Relaxed structures from a DFT study of interstitial P in GaAlAs2 (P-4m2)

They can include metastable forms and reference structures, such as a clean host or a free molecule. Learned potentials proposed many of the starting structures, and made any amorphous part.

A periodic cell (Al12As24Ga12P, charge +1), relaxed in HSE06:
49
Lattice="-4.0142 -8.0284 -5.6691 4.0142 -8.0284 5.6691 -8.0284 4.0142 5.6691" pbc="T T T"
P -3.188 -8.05 -4.438
Al -1.955 -10.053 -2.688
Al -6.157 -6.007 -2.71
Al -1.935 -5.939 -2.701
As -1.993 -12.124 -1.398
As -6.059 -8.015 -1.361
As -1.981 -7.986 -1.379
As -6.082 -3.979 -1.371
As -2.031 -3.919 -1.354
Ga -3.995 -7.981 -0.014
Ga 0.005 -8.031 0.028
Ga -8.126 -3.999 0.028
Ga -4.063 -4.011 0.031
Ga -0.014 -3.91 -0.007
As -0.029 -10.119 1.348
As -3.95 -10.002 1.328
As -8.098 -6.019 1.423
As -4.051 -6.014 1.438
As -0.041 -5.959 1.37
As -8.087 -1.971 1.401
As -4.067 -2.009 1.445
As -0.037 -13.966 1.733
As -0.063 -2.115 1.76
Al -5.979 -9.947 2.631
Al -2.002 -10.06 2.814
Al -6.076 -6.021 2.824
Al -2.025 -6.02 2.817
Al -6.093 -1.999 2.832
Al -2.166 -2.01 2.973
As -5.756 -12.042 3.818
As 1.878 -8.056 4.022
As -6.03 -8.068 4.19
As -1.969 -8.044 4.201
As -6.057 -4.016 4.229
As -6.059 0.035 4.221
As -2.044 -4.057 4.272
Ga -8.014 -8.151 5.635
Ga -4.006 -8.054 5.587
Ga -4.059 -4.042 5.65
Ga -0.007 -4.016 5.648
Ga 0.023 -8.078 5.657
Ga -4.074 0.02 5.672
As -4.042 -6.071 7.016
As 0.05 -6.063 7.003
As -4.046 -2.013 7.029
Al -1.981 -6.122 8.317
Al -6.055 -6.102 8.386
Al -6.059 -1.963 8.405
Ga -3.913 -4.018 10.45

A periodic cell (Al12As24Ga12P, net moment 1 μB), relaxed in HSE06:
49
Lattice="-4.0142 -8.0284 -5.6691 4.0142 -8.0284 5.6691 -8.0284 4.0142 5.6691" pbc="T T T"
P -4.02 -8.973 -3.881
Al -6.009 -5.977 -2.868
Al -2.025 -9.898 -2.816
As -6.004 -3.968 -1.462
As -2.055 -4.029 -1.543
As -1.993 -11.958 -1.443
As -6.081 -7.926 -1.367
As -1.973 -7.938 -1.391
Ga -8.017 -3.963 -0.05
Ga -4.022 -11.981 -0.041
Ga -8.075 -7.967 0.031
Ga -4.016 -7.961 -0.022
Ga -3.991 -3.991 -0.035
As -0.016 -13.931 1.336
As -0.011 -6.151 1.346
As -4.003 -9.973 1.381
As 0.012 -10.025 1.419
As -4.025 -5.969 1.402
As -8.089 -5.942 1.4
As -8.011 -1.967 1.369
As -3.933 -1.975 1.356
As -0.007 -3.225 1.765
Al -10.05 -2.011 2.737
Al -5.96 -2.01 2.738
Al -6.016 -9.971 2.768
Al -2.009 -9.979 2.812
Al -6.046 -5.977 2.793
Al -2.002 -5.948 2.796
Al 1.969 -5.936 2.79
Al -2.002 -1.88 2.876
As -5.98 -11.992 4.147
As -5.949 0.004 4.109
As -6.022 -7.983 4.198
As -1.998 -7.96 4.205
As 1.974 -7.96 4.17
As -6.009 -3.983 4.2
As -2.052 -3.945 4.244
Ga -8.009 -0.296 5.333
Ga -8.019 -11.829 5.463
Ga -4.011 -7.99 5.616
Ga 0.003 -7.975 5.641
Ga -8.017 -7.935 5.635
Ga -7.994 -4.092 5.635
Ga -4.034 -3.981 5.67
As 0.018 -5.962 7.044
As -4.024 -6.002 7.058
As -4.045 -1.964 7.076
Al -2.002 -5.982 8.427
Al -6.006 -5.985 8.475

A periodic cell (Al12As24Ga12P, charge -1), relaxed in HSE06:
49
Lattice="-4.0142 -8.0284 -5.6691 4.0142 -8.0284 5.6691 -8.0284 4.0142 5.6691" pbc="T T T"
P -3.987 -8.842 -3.847
Al -2.09 -9.946 -2.863
Al -5.969 -6.022 -2.819
As -2.047 -4.056 -1.519
As -1.945 -11.933 -1.363
As -1.94 -8.005 -1.356
As -5.989 -3.99 -1.426
As -6.053 -7.995 -1.347
Ga -3.989 -11.99 0.007
Ga -3.986 -7.965 0.005
Ga -8.001 -3.979 -0.006
Ga -3.973 -3.998 0.003
Ga -8.033 -7.968 0.07
As 0.02 -13.912 1.384
As -3.981 -9.971 1.428
As 0.004 -6.117 1.405
As -8.075 -5.95 1.449
As -4.001 -5.975 1.448
As -7.986 -1.981 1.419
As -3.914 -1.982 1.39
As 0.035 -10.001 1.473
As 0.022 -3.187 1.791
Al -5.995 -9.962 2.809
Al -6.027 -5.971 2.838
Al -10.032 -2.067 2.792
Al -5.93 -2.013 2.79
Al -1.9 -1.928 2.809
Al -1.991 -9.985 2.862
Al -1.98 -5.918 2.858
Al 1.977 -5.889 2.851
As -5.961 -11.988 4.176
As -6.004 -7.976 4.25
As -1.982 -7.958 4.249
As 1.986 -7.944 4.19
As -5.937 -0.001 4.166
As -5.987 -3.982 4.262
As -2.038 -3.924 4.315
Ga -8.021 -0.253 5.392
Ga -8.015 -11.809 5.484
Ga -3.991 -7.997 5.668
Ga 0.029 -7.982 5.68
Ga -8 -7.918 5.704
Ga -7.99 -4.061 5.695
Ga -4.004 -3.989 5.739
As -4.008 -6.015 7.124
As 0.052 -5.975 7.094
As -4.036 -1.959 7.133
Al -5.994 -5.992 8.532
Al -1.969 -5.994 8.475

A periodic cell (Al12As24Ga12P, net moment 1 μB), relaxed in HSE06:
49
Lattice="-4.0142 -8.0284 -5.6691 4.0142 -8.0284 5.6691 -8.0284 4.0142 5.6691" pbc="T T T"
P -3.996 -8.925 -3.848
Al -2.007 -9.912 -2.783
Al -5.983 -5.983 -2.83
As -2.03 -4.026 -1.498
As -1.974 -11.962 -1.402
As -1.956 -7.945 -1.362
As -5.978 -3.975 -1.417
As -6.051 -7.945 -1.342
Ga -3.999 -11.988 0.005
Ga -3.994 -7.968 0.015
Ga -7.995 -3.971 -0.013
Ga -3.966 -3.996 0.01
Ga -8.042 -7.974 0.065
As 0.011 -13.916 1.374
As -3.978 -9.976 1.421
As 0.011 -6.133 1.397
As -8.069 -5.95 1.437
As -4.009 -5.977 1.443
As -7.988 -1.978 1.409
As -3.917 -1.98 1.401
As 0.03 -10.011 1.454
As -0.001 -3.171 1.797
Al -5.991 -9.966 2.805
Al -6.029 -5.981 2.834
Al -1.987 -5.956 2.84
Al 1.994 -5.942 2.835
Al -10.027 -2.008 2.778
Al -5.942 -2.011 2.786
Al -1.986 -9.985 2.853
Al -1.979 -1.917 2.918
As -5.954 -11.989 4.178
As -6.003 -7.982 4.242
As 1.999 -7.968 4.207
As -5.994 -3.987 4.244
As -5.928 0.004 4.16
As -1.976 -7.968 4.25
As -2.039 -3.966 4.305
Ga -7.989 -0.291 5.385
Ga -7.988 -11.808 5.489
Ga -3.99 -7.998 5.66
Ga 0.032 -7.982 5.683
Ga -7.999 -7.922 5.675
Ga -7.982 -4.072 5.679
Ga -4.023 -3.988 5.721
As -4.004 -6.01 7.103
As 0.04 -5.972 7.088
As -4.023 -1.965 7.119
Al -5.989 -5.99 8.512
Al -1.98 -5.987 8.47

A periodic cell (Al12As24Ga12P, charge -3), relaxed in HSE06:
49
Lattice="-4.0142 -8.0284 -5.6691 4.0142 -8.0284 5.6691 -8.0284 4.0142 5.6691" pbc="T T T"
Ga -4.028 -8.061 -5.538
P -4.048 -8.019 -3.167
Al -2.313 -6.24 -3.019
Al -2.36 -9.8 -2.942
Al -5.715 -6.187 -2.919
As -2.05 -4.21 -1.618
As -2.074 -11.845 -1.548
As -5.94 -4.112 -1.47
As -1.828 -8 -1.262
As -6.181 -8.019 -1.213
Ga -3.944 -12.065 0.043
Ga -3.984 -8.017 -0.003
Ga -7.952 -4.05 -0.022
Ga -3.921 -3.987 -0.05
Ga -8.132 -8.002 0.195
As -0.032 -13.635 0.971
As -0.064 -2.454 1.036
As -3.978 -5.967 1.408
As -8.081 -2.06 1.439
As -3.894 -2.031 1.447
As -3.983 -10.041 1.464
As 0.088 -9.982 1.488
As 0.062 -6.069 1.513
As -8.162 -5.946 1.535
Al -6.011 -5.939 2.772
Al -5.967 -2.056 2.766
Al -1.736 -1.847 2.777
Al -1.956 -10.077 2.862
Al -5.998 -10.048 2.889
Al -1.989 -5.982 2.868
Al 2.028 -5.987 2.965
As -5.946 -7.936 4.149
As -1.917 -3.931 4.235
As -5.967 -0.094 4.199
As -6.013 -12.063 4.301
As 2.023 -8.057 4.299
As -1.988 -8.035 4.262
As -5.967 -4.001 4.276
Ga -8.038 -7.65 5.413
Ga -8.073 -0.38 5.421
Ga -4.007 -8.061 5.694
Ga 0.018 -8.047 5.721
Ga -3.929 -3.992 5.668
Ga -7.915 -4.003 5.809
As -3.942 -6.026 7.101
As 0.12 -6.05 7.154
As -4.03 -2.038 7.191
Al -1.928 -6.044 8.539
Al -5.942 -6.071 8.557

A periodic cell (Al12As24Ga12P, charge +1), relaxed in DD-RSH-CAM:
49
Lattice="-4.0142 -8.0284 -5.6691 4.0142 -8.0284 5.6691 -8.0284 4.0142 5.6691" pbc="T T T"
P -3.173 -8.05 -4.435
Al -1.956 -10.054 -2.684
Al -6.159 -6.008 -2.71
Al -1.934 -5.937 -2.701
As -1.991 -12.127 -1.401
As -6.057 -8.015 -1.364
As -1.979 -7.985 -1.384
As -6.088 -3.979 -1.374
As -2.03 -3.916 -1.357
Ga -3.993 -7.98 -0.014
Ga 0.006 -8.03 0.03
Ga -8.129 -4.001 0.033
Ga -4.065 -4.01 0.029
Ga -0.013 -3.904 -0.005
As -0.032 -10.124 1.347
As -3.947 -10.002 1.334
As -8.099 -6.021 1.433
As -4.052 -6.012 1.441
As -0.043 -5.956 1.374
As -8.088 -1.966 1.403
As -4.07 -2.013 1.453
As -0.038 -13.977 1.738
As -0.063 -2.106 1.762
Al -5.979 -9.946 2.628
Al -2 -10.061 2.816
Al -6.076 -6.021 2.825
Al -2.027 -6.02 2.817
Al -6.098 -2 2.833
Al -2.166 -2.008 2.972
As -5.749 -12.041 3.812
As 1.872 -8.056 4.016
As -6.032 -8.068 4.184
As -1.964 -8.043 4.196
As -6.056 -4.016 4.225
As -6.061 0.035 4.214
As -2.045 -4.057 4.266
Ga -8.012 -8.161 5.636
Ga -4.005 -8.052 5.583
Ga -0.008 -4.014 5.645
Ga 0.025 -8.082 5.66
Ga -4.059 -4.045 5.652
Ga -4.075 0.021 5.671
As -4.043 -6.074 7.024
As 0.052 -6.061 7.003
As -4.048 -2.012 7.032
Al -1.979 -6.121 8.316
Al -6.059 -6.102 8.385
Al -6.06 -1.963 8.404
Ga -3.913 -4.015 10.449

A periodic cell (Al12As24Ga12P, net moment 1 μB), relaxed in DD-RSH-CAM:
49
Lattice="-4.0142 -8.0284 -5.6691 4.0142 -8.0284 5.6691 -8.0284 4.0142 5.6691" pbc="T T T"
P -4.02 -8.969 -3.871
Al -6.011 -5.979 -2.868
Al -2.024 -9.896 -2.816
As -6.005 -3.969 -1.468
As -2.056 -4.028 -1.548
As -1.993 -11.956 -1.45
As -6.08 -7.926 -1.37
As -1.975 -7.935 -1.396
Ga -4.023 -11.978 -0.044
Ga -8.076 -7.965 0.032
Ga -4.016 -7.963 -0.021
Ga -8.015 -3.965 -0.049
Ga -3.992 -3.99 -0.036
As -0.018 -13.94 1.342
As -4.002 -9.975 1.388
As 0.011 -10.027 1.423
As -0.014 -6.148 1.355
As -4.026 -5.968 1.405
As -8.088 -5.942 1.407
As -8.01 -1.965 1.371
As -3.932 -1.977 1.363
As -0.006 -3.225 1.773
Al -10.05 -2.01 2.735
Al -5.96 -2.009 2.736
Al -6.017 -9.972 2.766
Al -2.008 -9.978 2.814
Al -6.044 -5.977 2.794
Al -2.005 -5.947 2.796
Al 1.969 -5.935 2.79
Al -2.001 -1.88 2.876
As -5.975 -11.993 4.14
As -5.946 0.007 4.1
As -6.024 -7.984 4.191
As -1.996 -7.958 4.2
As 1.969 -7.96 4.163
As -6.006 -3.981 4.194
As -2.055 -3.944 4.239
Ga -8.007 -0.295 5.33
Ga -8.019 -11.838 5.459
Ga -4.012 -7.989 5.614
Ga 0.003 -7.977 5.643
Ga -8.017 -7.94 5.635
Ga -7.993 -4.09 5.634
Ga -4.035 -3.984 5.674
As 0.02 -5.959 7.045
As -4.025 -6.006 7.067
As -4.046 -1.963 7.08
Al -1.999 -5.981 8.425
Al -6.008 -5.985 8.476

A periodic cell (Al12As24Ga12P, charge -1), relaxed in DD-RSH-CAM:
49
Lattice="-4.0142 -8.0284 -5.6691 4.0142 -8.0284 5.6691 -8.0284 4.0142 5.6691" pbc="T T T"
P -3.986 -8.839 -3.838
Al -2.09 -9.946 -2.861
Al -5.971 -6.023 -2.818
As -2.05 -4.056 -1.527
As -1.943 -11.932 -1.368
As -6.051 -7.996 -1.35
As -1.94 -8.003 -1.36
As -5.991 -3.99 -1.431
Ga -3.99 -11.988 0.004
Ga -3.985 -7.967 0.007
Ga -8 -3.981 -0.005
Ga -3.974 -3.997 0.002
Ga -8.035 -7.966 0.071
As 0.019 -13.921 1.392
As -3.979 -9.973 1.435
As 0.002 -6.112 1.413
As -7.986 -1.979 1.421
As -3.913 -1.985 1.398
As 0.034 -10.001 1.477
As -8.075 -5.951 1.458
As -4.002 -5.974 1.452
As 0.022 -3.187 1.793
Al -5.996 -9.963 2.808
Al -6.026 -5.97 2.839
Al -10.03 -2.068 2.791
Al -5.931 -2.013 2.789
Al -1.9 -1.927 2.811
Al -1.99 -9.984 2.865
Al -1.983 -5.917 2.859
Al 1.978 -5.886 2.851
As -5.957 -11.989 4.17
As -6.005 -7.978 4.243
As -1.98 -7.956 4.244
As 1.981 -7.943 4.183
As -5.934 0.003 4.157
As -5.984 -3.981 4.257
As -2.041 -3.922 4.31
Ga -8.02 -0.253 5.384
Ga -8.015 -11.817 5.48
Ga -3.991 -7.996 5.665
Ga 0.029 -7.983 5.683
Ga -7.998 -7.923 5.705
Ga -7.988 -4.058 5.695
Ga -4.005 -3.991 5.743
As -4.009 -6.019 7.132
As 0.054 -5.972 7.095
As -4.037 -1.957 7.136
Al -5.996 -5.992 8.533
Al -1.966 -5.992 8.472

A periodic cell (Al12As24Ga12P, net moment 1 μB), relaxed in DD-RSH-CAM:
49
Lattice="-4.0142 -8.0284 -5.6691 4.0142 -8.0284 5.6691 -8.0284 4.0142 5.6691" pbc="T T T"
P -3.996 -8.921 -3.838
Al -2.006 -9.91 -2.784
Al -5.985 -5.985 -2.829
As -2.031 -4.026 -1.503
As -1.974 -11.961 -1.409
As -1.958 -7.942 -1.367
As -5.979 -3.976 -1.423
As -6.05 -7.945 -1.344
Ga -4.001 -11.986 0.002
Ga -3.993 -7.97 0.017
Ga -7.994 -3.972 -0.011
Ga -3.967 -3.995 0.009
Ga -8.044 -7.972 0.066
As 0.008 -13.925 1.381
As -3.977 -9.978 1.428
As 0.008 -6.129 1.405
As -8.068 -5.951 1.444
As -4.009 -5.976 1.447
As -7.987 -1.975 1.411
As -3.915 -1.982 1.408
As 0.029 -10.012 1.458
As 0 -3.17 1.803
Al -5.992 -9.967 2.803
Al -6.027 -5.98 2.834
Al -1.99 -5.955 2.841
Al 1.993 -5.941 2.835
Al -10.027 -2.007 2.776
Al -5.942 -2.01 2.784
Al -1.984 -9.984 2.855
Al -1.978 -1.917 2.919
As -5.948 -11.99 4.17
As -6.004 -7.984 4.235
As -1.973 -7.966 4.246
As 1.995 -7.968 4.202
As -5.992 -3.985 4.239
As -5.925 0.007 4.15
As -2.043 -3.965 4.3
Ga -7.986 -0.29 5.381
Ga -7.987 -11.816 5.486
Ga -3.99 -7.996 5.657
Ga 0.031 -7.984 5.685
Ga -7.998 -7.927 5.675
Ga -7.981 -4.071 5.679
Ga -4.025 -3.991 5.725
As -4.005 -6.014 7.112
As 0.042 -5.969 7.089
As -4.024 -1.964 7.123
Al -5.991 -5.99 8.513
Al -1.977 -5.985 8.467

A periodic cell (Al12As24Ga12P, charge -3), relaxed in DD-RSH-CAM:
49
Lattice="-4.0142 -8.0284 -5.6691 4.0142 -8.0284 5.6691 -8.0284 4.0142 5.6691" pbc="T T T"
Ga -4.028 -8.062 -5.538
P -4.05 -8.018 -3.163
Al -2.315 -6.241 -3.021
Al -2.362 -9.798 -2.94
Al -5.714 -6.187 -2.918
As -2.075 -11.844 -1.556
As -2.049 -4.211 -1.629
As -5.941 -4.115 -1.476
As -1.827 -7.998 -1.267
As -6.183 -8.018 -1.217
Ga -3.92 -3.985 -0.053
Ga -3.944 -12.065 0.042
Ga -3.984 -8.019 -0.005
Ga -7.951 -4.053 -0.02
Ga -8.138 -8 0.198
As -0.034 -13.636 0.972
As -0.066 -2.454 1.039
As -3.978 -5.966 1.407
As -8.085 -2.059 1.443
As -3.983 -10.042 1.47
As 0.088 -9.982 1.496
As 0.061 -6.068 1.524
As -8.165 -5.946 1.547
As -3.891 -2.035 1.457
Al -6.01 -5.938 2.77
Al -5.969 -2.057 2.763
Al -1.737 -1.846 2.78
Al -5.999 -10.05 2.888
Al -1.956 -10.078 2.865
Al -1.994 -5.982 2.87
Al 2.03 -5.988 2.969
As -5.944 -7.937 4.141
As -1.917 -3.929 4.228
As -5.968 -0.092 4.19
As -6.013 -12.062 4.299
As 2.022 -8.058 4.295
As -1.987 -8.034 4.259
As -5.963 -4.001 4.269
Ga -8.038 -7.643 5.406
Ga -8.073 -0.387 5.416
Ga -4.008 -8.06 5.694
Ga 0.018 -8.049 5.725
Ga -3.926 -3.994 5.668
Ga -7.91 -4.001 5.81
As -3.94 -6.027 7.109
As 0.124 -6.048 7.158
As -4.031 -2.038 7.194
Al -1.924 -6.04 8.539
Al -5.94 -6.07 8.559
